Relaxed structures: R-3m GeSb2Te4(0001) on R-3m Sb2Te3(0001)

1 cell of GeSb2Te4(0001) on 1 of Sb2Te3(0001), with [11-20] along [1-210]; the film is strained by +0.5% and +0.5% in the plane and −0.5% along its normal. The learned potential PET-MAD placed the film on the substrate, for up to three pairs of terminations. DFT then relaxed up to 6 Å on each side of the interface, with the rest of the substrate held and the rest of the film rigid, and the same atoms of each slab alone.

The interface (2 Ge, 10 Sb and 17 Te atoms), relaxed in r2SCAN+rVV10:
29
Lattice="4.2821 0 0 -2.141 3.7084 0 0 0 69.12" pbc="T T F"
Te 0.005 0 6.805
Sb 2.145 1.239 8.496
Te 0.002 2.474 10.468
Sb 0 0 12.435
Te 2.141 1.236 14.137
Te 0 2.472 17.166
Sb 0 0 18.867
Te 2.141 1.236 20.84
Sb 0 2.472 22.814
Te 0 0 24.515
Te 2.141 1.236 27.544
Sb 0 2.472 29.246
Te 0 0 31.229
Sb 2.144 1.234 33.208
Te -0.007 2.476 34.913
Te -2.112 3.694 37.923
Sb 2.142 1.239 39.625
Te 0.026 2.46 41.619
Ge -2.131 3.706 43.296
Te 2.151 1.234 44.976
Sb 0.01 2.47 46.975
Te -2.131 3.706 48.666
Te 2.151 1.234 51.607
Sb 0.01 2.47 53.299
Te -2.131 3.706 55.297
Ge 2.151 1.234 56.978
Te 0.011 2.472 58.627
Sb 0.015 0 60.628
Te 2.153 1.234 62.317

The strained slab of R-3m GeSb2Te4(0001) alone (2 Ge, 4 Sb and 8 Te atoms), relaxed in r2SCAN+rVV10:
14
Lattice="4.2821 0 0 -2.141 3.7084 0 0 0 38.4" pbc="T T F"
Te -2.1 3.688 7.001
Sb 2.145 1.237 8.691
Te 0.041 2.451 10.682
Ge -2.122 3.7 12.357
Te 2.16 1.227 14.037
Sb 0.019 2.463 16.036
Te -2.122 3.7 17.728
Te 2.16 1.227 20.669
Sb 0.019 2.463 22.36
Te -2.122 3.7 24.359
Ge 2.16 1.227 26.039
Te 0.02 2.466 27.688
Sb -2.116 3.702 29.689
Te 2.162 1.228 31.378
